Relaxed crystal structures

U3O8(OH)2 (P-1), relaxed in r2SCAN:
{"group": "P-1", "cell": {"a": 5.53, "b": 5.856, "c": 7.463, "alpha": 74.6, "beta": 72.29, "gamma": 73.58}, "sites": [["U", "1a", 0, 0, 0], ["U", "2i", 0.4487, 0.5616, 0.249], ["O", "2i", 0.0994, 0.9324, 0.2277], ["O", "2i", 0.2124, 0.3776, 0.3385], ["O", "2i", 0.3033, 0.6879, 0.9585], ["O", "2i", 0.3048, 0.6795, 0.5474], ["O", "2i", 0.3084, 0.2427, 0.851], ["H", "2i", 0.116, 0.7024, 0.5918]]}

Sr(OH)2 (Pnma), relaxed in r2SCAN:
{"group": "Pnma", "cell": {"a": 9.833, "b": 3.915, "c": 6.041}, "sites": [["Sr", "4c", 0.1602, 0.25, 0.102], ["O", "4c", 0.3737, 0.25, 0.8706], ["O", "4c", 0.3939, 0.25, 0.3473], ["H", "4c", 0.4093, 0.25, 0.1885], ["H", "4c", 0.4717, 0.25, 0.8718]]}

TlO(OH) (Pmn21), relaxed in r2SCAN:
{"group": "Pmn2_1", "cell": {"a": 3.448, "b": 4.735, "c": 5.537}, "sites": [["Tl", "2a", 0, 0.2215, 0], ["O", "2a", 0, 0.0297, 0.3699], ["O", "2a", 0, 0.4855, 0.6372], ["H", "2a", 0, 0.316, 0.5261]]}

Ba2O(OH)2 (R-3m), relaxed in r2SCAN:
{"group": "R-3m", "cell": {"a": 4.053, "c": 24.88}, "sites": [["Ba", "6c", 0, 0, 0.3964], ["O", "3a", 0, 0, 0], ["O", "6c", 0, 0, 0.2182], ["H", "6c", 0, 0, 0.1795]]}
